Relaxed structures: P2/c ZnWO4(110) on Fm-3m Rb2SnCl6(110)

2 cells of ZnWO4(110) on 1 of Rb2SnCl6(110), with [1-10] along [1-10]; the film is strained by +2.1% and −3.6% in the plane and +1.7% along its normal. The learned potential PET-MAD placed the film on the substrate, for up to three pairs of terminations. DFT then relaxed up to 6 Å on each side of the interface, with the rest of the substrate held and the rest of the film rigid, and the same atoms of each slab alone.

The interface (36 Cl, 80 O, 12 Rb, 6 Sn, 20 W and 20 Zn atoms), relaxed in r2SCAN+rVV10:
174
Lattice="7.087 0 0 0 10.0226 0 0 0 56" pbc="T T F"
Cl 1.761 5.017 7.193
Cl 5.324 5.009 7.2
Sn 3.54 5.011 8.823
Cl 3.537 2.56 8.897
Cl 3.547 7.46 8.901
Rb 7.086 2.684 9.037
Rb 0.001 7.34 9.045
Cl 1.848 5.013 10.635
Cl 5.234 5.009 10.635
Cl 5.377 0.004 10.685
Cl 1.707 10.02 10.683
Sn 0 0.001 12.442
Rb 3.545 2.523 12.431
Rb 3.543 7.499 12.431
Cl 0.003 2.447 12.454
Cl 7.081 7.579 12.453
Cl 1.728 0 14.164
Cl 5.359 0 14.164
Cl 1.816 5.011 14.252
Cl 5.271 5.011 14.252
Rb 0 2.506 15.98
Cl 3.543 2.568 15.98
Sn 3.543 5.011 15.98
Rb 0 7.517 15.98
Cl 3.543 7.455 15.98
Cl 1.816 5.011 17.708
Cl 5.271 5.011 17.708
Cl 1.728 0 17.796
Cl 5.359 0 17.796
Sn 0 0 19.524
Cl 0 2.443 19.524
Rb 3.543 2.506 19.524
Rb 3.543 7.517 19.524
Cl 0 7.579 19.524
Cl 1.728 0 21.251
Cl 5.359 0 21.251
Cl 1.816 5.011 21.34
Cl 5.271 5.011 21.34
Cl 3.579 7.473 23.017
Rb 7.068 2.491 23.075
Cl 3.514 2.597 23.119
Sn 3.541 5.031 23.07
Rb 7.032 7.487 23.052
Cl 1.501 9.876 24.647
Cl 5.272 5.037 24.811
Cl 1.814 5.118 24.8
Cl 5.204 0.157 25.242
Cl 0.27 2.527 26.45
Rb 3.502 7.515 26.461
Sn 0.123 0.095 26.657
Rb 3.629 2.629 26.737
Cl 6.86 7.702 26.84
Cl 2.109 9.903 27.947
Cl 5.851 0.547 28.715
O 2.681 7.081 29.164
O 2.618 2.394 29.358
O 3.722 0.047 30.524
O 3.786 4.97 30.502
W 2.869 6.509 30.76
W 2.819 1.589 30.851
Zn 6.294 1.334 31.047
O 1.151 5.853 31.129
O 1.135 0.868 31.174
O 4.687 7.416 31.171
O 4.685 2.422 31.258
Zn 6.36 6.487 31.359
O 2.483 8.16 31.897
O 6.001 4.658 32.034
O 5.964 9.626 31.994
O 2.494 3.163 32.05
W 4.236 9.059 32.302
W 4.294 4.035 32.357
Zn 0.857 4.168 32.397
Zn 0.866 9.205 32.381
O 3.425 0.575 32.921
O 3.45 5.586 32.892
O 6.995 2.315 33.027
O 7.03 7.362 33.055
O 4.439 8.282 33.897
O 4.487 3.297 33.969
O 0.967 0.029 34.173
O 0.972 5.049 34.176
W 0.034 1.606 34.642
Zn 3.587 6.561 34.646
Zn 3.591 1.554 34.666
W 0.047 6.615 34.677
O 5.522 0.824 34.897
O 5.526 5.852 34.896
O 1.873 2.52 34.968
O 1.879 7.526 34.973
O 6.774 3.182 35.727
O 6.774 8.193 35.727
O 3.137 4.85 35.793
O 3.137 9.861 35.793
W 1.522 4.092 36.048
Zn 5.058 4.14 36.016
W 1.522 9.103 36.048
Zn 5.058 9.151 36.016
O 0.6 0.651 36.525
O 0.6 5.662 36.525
O 4.166 2.349 36.691
O 4.166 7.361 36.691
O 1.63 3.366 37.665
O 1.63 8.377 37.665
O 5.199 0.059 37.833
O 5.199 5.07 37.833
Zn 0.738 1.58 38.344
W 4.274 1.629 38.312
Zn 0.738 6.591 38.344
W 4.274 6.641 38.312
O 2.662 0.866 38.565
O 6.108 2.539 38.63
O 2.662 5.877 38.565
O 6.108 7.55 38.63
O 3.928 3.206 39.394
O 3.928 8.217 39.394
O 0.29 4.874 39.461
O 0.29 9.885 39.461
W 5.763 4.116 39.715
Zn 2.211 4.164 39.684
W 5.763 9.127 39.715
Zn 2.211 9.175 39.684
O 4.841 0.675 40.192
O 4.841 5.686 40.192
O 1.32 2.373 40.358
O 1.32 7.384 40.358
O 5.871 3.39 41.333
O 5.871 8.401 41.333
O 2.352 0.083 41.501
O 2.352 5.094 41.501
Zn 4.978 1.604 42.011
W 1.427 1.653 41.979
Zn 4.978 6.615 42.011
W 1.427 6.665 41.979
O 6.902 0.89 42.233
O 6.902 5.901 42.233
O 3.261 2.563 42.297
O 3.261 7.574 42.297
O 1.076 3.232 43.042
O 1.076 8.243 43.042
O 4.513 4.91 43.119
O 4.513 9.921 43.119
W 2.907 4.144 43.351
Zn 6.447 4.196 43.385
W 2.907 9.156 43.351
Zn 6.447 9.207 43.385
O 1.986 0.702 43.852
O 1.986 5.714 43.852
O 5.594 2.472 44.111
O 5.594 7.483 44.111
O 3.017 3.404 44.969
O 3.017 8.415 44.969
O 6.609 0.175 45.113
O 6.609 5.186 45.113
Zn 2.077 1.541 45.657
W 5.793 1.708 45.719
Zn 2.077 6.553 45.657
W 5.793 6.719 45.719
O 4.065 1.119 46.017
O 4.065 6.131 46.017
O 0.475 2.591 46.092
O 0.475 7.602 46.092
Zn 3.717 4.291 46.661
Zn 3.717 9.302 46.661
O 5.368 3.335 46.842
O 5.368 8.347 46.842
O 1.844 4.896 46.876
O 1.844 9.907 46.876
W 0.132 4.205 47.273
W 0.132 9.216 47.273
O 6.29 0.728 47.534
O 6.29 5.74 47.534
O 0.381 3.564 48.816
O 0.381 8.575 48.816

The strained slab of P2/c ZnWO4(110) alone (80 O, 20 W and 20 Zn atoms), relaxed in r2SCAN+rVV10:
120
Lattice="7.087 0 0 0 10.0226 0 0 0 33.6" pbc="T T F"
O 2.589 2.189 6.996
O 2.589 7.2 6.996
O 3.752 5.009 8.267
O 3.752 10.02 8.267
W 2.831 1.537 8.535
W 2.831 6.548 8.535
O 1.118 0.853 8.924
O 1.119 5.864 8.924
O 4.673 2.408 8.97
O 4.673 7.419 8.97
Zn 6.327 1.45 9.133
Zn 6.327 6.461 9.133
O 2.477 3.156 9.721
O 2.477 8.168 9.721
O 5.973 4.625 9.789
O 5.974 9.637 9.789
W 4.243 4.039 10.088
W 4.243 9.05 10.088
Zn 0.87 4.199 10.151
Zn 0.87 9.21 10.151
O 3.431 0.562 10.688
O 3.431 5.574 10.688
O 7.016 2.34 10.84
O 7.016 7.351 10.84
O 4.453 3.271 11.694
O 4.453 8.283 11.694
O 0.969 0.03 11.958
O 0.969 5.041 11.959
Zn 3.592 1.552 12.421
Zn 3.592 6.563 12.421
W 0.045 1.599 12.456
W 0.045 6.611 12.456
O 5.527 0.829 12.685
O 5.527 5.84 12.685
O 1.879 2.514 12.761
O 1.879 7.526 12.761
O 6.777 3.181 13.511
O 6.777 8.192 13.511
O 3.14 4.849 13.578
O 3.14 9.86 13.578
W 1.526 4.091 13.832
Zn 5.061 4.139 13.801
W 1.526 9.102 13.832
Zn 5.061 9.15 13.801
O 0.604 0.65 14.309
O 0.604 5.661 14.309
O 4.17 2.348 14.475
O 4.17 7.36 14.475
O 1.633 3.365 15.45
O 1.633 8.376 15.45
O 5.202 0.058 15.618
O 5.202 5.069 15.618
Zn 0.741 1.579 16.128
W 4.277 1.629 16.096
Zn 0.741 6.59 16.128
W 4.277 6.64 16.096
O 2.665 0.865 16.35
O 2.665 5.877 16.35
O 6.111 2.538 16.414
O 6.111 7.55 16.414
O 3.931 3.205 17.179
O 0.294 4.873 17.245
O 3.931 8.216 17.179
O 0.294 9.884 17.245
W 5.766 4.115 17.5
Zn 2.214 4.163 17.468
W 5.766 9.126 17.5
Zn 2.214 9.174 17.468
O 4.844 0.674 17.977
O 4.844 5.685 17.977
O 1.323 2.372 18.143
O 1.323 7.384 18.143
O 5.874 3.389 19.117
O 5.874 8.4 19.117
O 2.356 0.082 19.285
O 2.356 5.093 19.285
Zn 4.982 1.603 19.796
W 1.431 1.653 19.764
Zn 4.982 6.614 19.796
W 1.431 6.664 19.764
O 6.906 0.889 20.017
O 6.906 5.901 20.017
O 3.265 2.562 20.082
O 3.265 7.573 20.082
O 1.079 3.231 20.826
O 1.079 8.242 20.826
O 4.516 4.909 20.904
O 4.516 9.92 20.904
W 2.911 4.144 21.135
W 2.911 9.155 21.135
Zn 6.451 4.195 21.169
Zn 6.451 9.206 21.169
O 1.989 0.701 21.637
O 1.989 5.713 21.637
O 5.597 2.471 21.895
O 5.597 7.482 21.895
O 3.02 3.403 22.754
O 3.02 8.414 22.754
O 6.613 0.174 22.897
O 6.613 5.185 22.897
Zn 2.081 1.54 23.441
Zn 2.081 6.552 23.441
W 5.797 1.707 23.504
W 5.797 6.718 23.504
O 4.068 1.119 23.801
O 4.068 6.13 23.801
O 0.479 2.59 23.876
O 0.479 7.601 23.876
Zn 3.721 4.29 24.445
Zn 3.721 9.302 24.445
O 5.371 3.334 24.626
O 5.371 8.346 24.626
O 1.847 4.895 24.661
O 1.847 9.906 24.661
W 0.135 4.204 25.057
W 0.135 9.216 25.057
O 6.293 0.728 25.318
O 6.293 5.739 25.318
O 0.384 3.563 26.6
O 0.384 8.574 26.6

The interface (36 Cl, 80 O, 12 Rb, 6 Sn, 20 W and 20 Zn atoms), relaxed in r2SCAN+rVV10:
174
Lattice="7.087 0 0 0 10.0226 0 0 0 53.76" pbc="T T F"
Cl 1.761 5.017 6.518
Cl 5.324 5.009 6.525
Sn 3.54 5.011 8.148
Cl 3.537 2.56 8.222
Cl 3.547 7.46 8.226
Rb 7.086 2.684 8.363
Rb 0.001 7.34 8.37
Cl 5.377 0.004 10.01
Cl 1.848 5.013 9.96
Cl 5.234 5.009 9.96
Cl 1.707 10.02 10.008
Sn 0 0.001 11.767
Cl 0.003 2.447 11.779
Rb 3.545 2.523 11.756
Rb 3.543 7.499 11.756
Cl 7.081 7.579 11.778
Cl 1.728 0 13.489
Cl 5.359 0 13.489
Cl 1.816 5.011 13.578
Cl 5.271 5.011 13.578
Rb 0 2.506 15.305
Cl 3.543 2.568 15.305
Sn 3.543 5.011 15.305
Rb 0 7.517 15.305
Cl 3.543 7.455 15.305
Cl 1.816 5.011 17.033
Cl 5.271 5.011 17.033
Cl 1.728 0 17.121
Cl 5.359 0 17.121
Sn 0 0 18.849
Cl 0 2.443 18.849
Rb 3.543 2.506 18.849
Rb 3.543 7.517 18.849
Cl 0 7.579 18.849
Cl 1.728 0 20.576
Cl 5.359 0 20.576
Cl 1.816 5.011 20.665
Cl 5.271 5.011 20.665
Rb 0.019 2.502 22.391
Cl 3.514 2.573 22.379
Sn 3.543 5.014 22.394
Cl 3.566 7.449 22.396
Rb 0.012 7.525 22.396
Cl 5.473 0.043 24.029
Cl 1.814 5.043 24.138
Cl 5.255 4.972 24.145
Cl 1.8 9.924 24.325
Rb 3.476 2.49 25.812
Cl 0.148 2.405 25.897
Cl 6.942 7.56 25.884
Sn 7.019 9.994 25.933
Rb 3.498 7.563 25.958
Cl 5.066 0.223 27.342
Cl 1.589 9.852 27.778
O 3.176 2.757 28.88
O 6.341 3.279 28.935
O 3.271 7.53 28.966
O 6.34 8.136 29.03
Zn 1.264 8.009 29.52
Zn 1.254 2.923 29.592
W 4.732 3.237 29.738
W 4.737 8.176 29.818
O 4.354 4.886 30.19
O 0.669 6.223 30.226
O 4.275 9.822 30.24
O 0.553 1.246 30.283
O 4.989 2.328 31.242
O 1.615 3.926 31.334
O 1.589 8.95 31.328
O 5.023 7.31 31.351
W 0.731 5.526 31.834
W 0.707 0.501 31.866
Zn 4.264 0.553 32.053
O 6.205 4.781 32.147
Zn 4.277 5.542 32.066
O 2.5 1.424 32.227
O 2.518 6.432 32.236
O 6.176 9.801 32.18
O 0.327 7.112 32.936
O 0.321 2.107 32.965
O 3.754 3.763 33.062
O 3.736 8.788 33.076
Zn 5.712 3.077 33.244
Zn 5.705 8.078 33.25
W 2.137 2.999 33.318
W 2.136 8.007 33.318
O 1.242 4.574 33.762
O 1.227 9.58 33.77
O 4.801 1.286 33.969
O 4.805 6.294 33.971
O 2.29 2.259 34.921
O 2.29 7.27 34.921
O 5.859 3.963 35.09
O 5.859 8.975 35.09
Zn 1.397 0.473 35.6
W 4.934 0.522 35.568
Zn 1.397 5.484 35.6
W 4.934 5.534 35.568
O 3.322 4.771 35.821
O 3.322 9.782 35.821
O 6.768 1.432 35.886
O 6.768 6.443 35.886
O 4.588 2.099 36.65
O 0.95 3.767 36.717
O 4.588 7.11 36.65
O 0.95 8.778 36.717
Zn 2.871 3.057 36.94
Zn 2.871 8.068 36.94
W 6.423 3.009 36.971
W 6.423 8.02 36.971
O 5.501 4.579 37.449
O 5.501 9.591 37.449
O 1.98 1.266 37.614
O 1.98 6.277 37.614
O 6.53 2.283 38.589
O 6.53 7.294 38.589
O 3.012 3.987 38.757
O 3.012 8.999 38.757
W 2.087 0.546 39.235
W 2.087 5.558 39.235
Zn 5.638 0.497 39.268
Zn 5.638 5.508 39.268
O 0.475 4.794 39.489
O 0.475 9.806 39.489
O 3.921 1.456 39.553
O 3.921 6.467 39.553
O 1.741 2.123 40.318
O 1.741 7.134 40.318
O 5.191 3.791 40.384
O 5.191 8.802 40.384
W 3.576 3.032 40.639
Zn 0.025 3.081 40.608
W 3.576 8.044 40.639
Zn 0.025 8.092 40.608
O 2.654 4.603 41.116
O 2.654 9.614 41.116
O 6.22 1.29 41.282
O 6.22 6.301 41.282
O 3.7 2.272 42.238
O 3.7 7.283 42.238
O 0.182 4 42.429
O 0.182 9.011 42.429
W 6.368 0.556 42.888
W 6.368 5.568 42.888
Zn 2.803 0.487 42.964
Zn 2.803 5.498 42.964
O 4.766 4.794 43.149
O 4.766 9.805 43.149
O 1.09 1.453 43.266
O 1.09 6.465 43.266
O 5.999 2.144 43.971
O 2.321 3.772 44.011
O 5.999 7.155 43.971
O 2.321 8.783 44.011
Zn 4.226 2.991 44.172
Zn 4.226 8.002 44.172
W 0.704 3.059 44.347
W 0.704 8.071 44.347
O 3.475 1.199 44.9
O 6.921 4.653 44.858
O 3.475 6.21 44.9
O 6.921 9.665 44.858
O 0.815 2.393 45.969
O 4.111 3.67 46.025
O 0.815 7.405 45.969
O 4.111 8.681 46.025
W 3.755 0.326 46.431
W 3.755 5.337 46.431
Zn 0.166 0.659 46.593
Zn 0.166 5.67 46.593
O 2.139 0.346 47.236
O 5.326 0.864 47.164
O 2.139 5.357 47.236
O 5.326 5.875 47.164

The strained slab of P2/c ZnWO4(110) alone (80 O, 20 W and 20 Zn atoms), relaxed in r2SCAN+rVV10:
120
Lattice="7.087 0 0 0 10.0226 0 0 0 32" pbc="T T F"
O 6.353 3.2 6.844
O 6.353 8.212 6.844
O 3.169 2.681 6.925
O 3.169 7.693 6.925
Zn 1.241 2.901 7.51
Zn 1.241 7.913 7.51
W 4.742 3.219 7.663
W 4.742 8.231 7.663
O 0.594 1.167 8.147
O 4.386 4.887 8.082
O 0.594 6.178 8.147
O 4.385 9.898 8.082
O 5.027 2.348 9.192
O 5.027 7.359 9.192
O 1.59 3.915 9.256
O 1.59 8.926 9.256
W 0.709 0.498 9.768
W 0.709 5.509 9.768
Zn 4.274 0.559 9.936
Zn 4.274 5.571 9.936
O 2.508 1.42 10.125
O 6.181 4.788 10.088
O 2.508 6.431 10.125
O 6.181 9.799 10.088
O 0.322 2.096 10.851
O 0.322 7.107 10.851
O 3.743 3.776 10.963
O 3.743 8.787 10.963
Zn 5.705 3.068 11.148
Zn 5.704 8.08 11.148
W 2.142 2.997 11.213
W 2.142 8.008 11.213
O 1.234 4.567 11.673
O 1.234 9.579 11.673
O 4.797 1.287 11.868
O 4.797 6.298 11.868
O 2.287 2.258 12.819
O 2.287 7.27 12.819
O 5.855 3.963 12.988
O 5.855 8.974 12.988
Zn 1.394 0.472 13.498
W 4.931 0.522 13.466
Zn 1.394 5.484 13.498
W 4.931 5.533 13.466
O 3.319 4.77 13.72
O 3.319 9.781 13.72
O 6.764 1.432 13.784
O 6.764 6.443 13.784
O 4.585 2.098 14.548
O 4.585 7.11 14.548
O 0.947 3.766 14.615
O 0.947 8.778 14.615
Zn 2.868 3.056 14.838
Zn 2.868 8.068 14.838
W 6.42 3.008 14.87
W 6.42 8.019 14.87
O 5.497 4.579 15.347
O 5.497 9.59 15.347
O 1.977 1.266 15.513
O 1.977 6.277 15.513
O 6.527 2.282 16.487
O 6.527 7.293 16.487
O 3.009 3.987 16.655
O 3.009 8.998 16.655
W 2.084 0.546 17.133
W 2.084 5.557 17.133
Zn 5.635 0.496 17.166
Zn 5.635 5.507 17.166
O 0.472 4.794 17.387
O 0.472 9.805 17.387
O 3.918 1.456 17.452
O 3.918 6.467 17.452
O 1.738 2.122 18.216
O 1.738 7.133 18.216
O 5.188 3.79 18.282
O 5.188 8.802 18.282
W 3.573 3.032 18.537
Zn 0.021 3.08 18.506
W 3.573 8.043 18.537
Zn 0.021 8.091 18.506
O 2.651 4.603 19.014
O 2.651 9.614 19.014
O 6.217 1.29 19.18
O 6.217 6.301 19.18
O 3.697 2.271 20.137
O 3.697 7.283 20.137
O 0.179 4 20.327
O 0.179 9.011 20.327
W 6.365 0.556 20.786
W 6.365 5.567 20.786
Zn 2.8 0.486 20.862
Zn 2.8 5.497 20.862
O 4.763 4.793 21.047
O 4.763 9.805 21.047
O 1.087 1.453 21.164
O 1.087 6.464 21.164
O 5.996 2.143 21.869
O 2.317 3.772 21.909
O 5.996 7.154 21.869
O 2.317 8.783 21.909
Zn 4.223 2.99 22.07
Zn 4.223 8.002 22.07
W 0.701 3.059 22.246
W 0.701 8.07 22.246
O 3.472 1.198 22.798
O 6.918 4.653 22.756
O 3.472 6.21 22.798
O 6.918 9.664 22.756
O 0.812 2.393 23.867
O 4.108 3.669 23.923
O 0.812 7.404 23.867
O 4.108 8.68 23.923
W 3.751 0.326 24.329
W 3.751 5.337 24.329
Zn 0.163 0.658 24.491
Zn 0.163 5.67 24.491
O 2.136 0.345 25.134
O 5.323 0.864 25.062
O 2.136 5.356 25.134
O 5.323 5.875 25.062
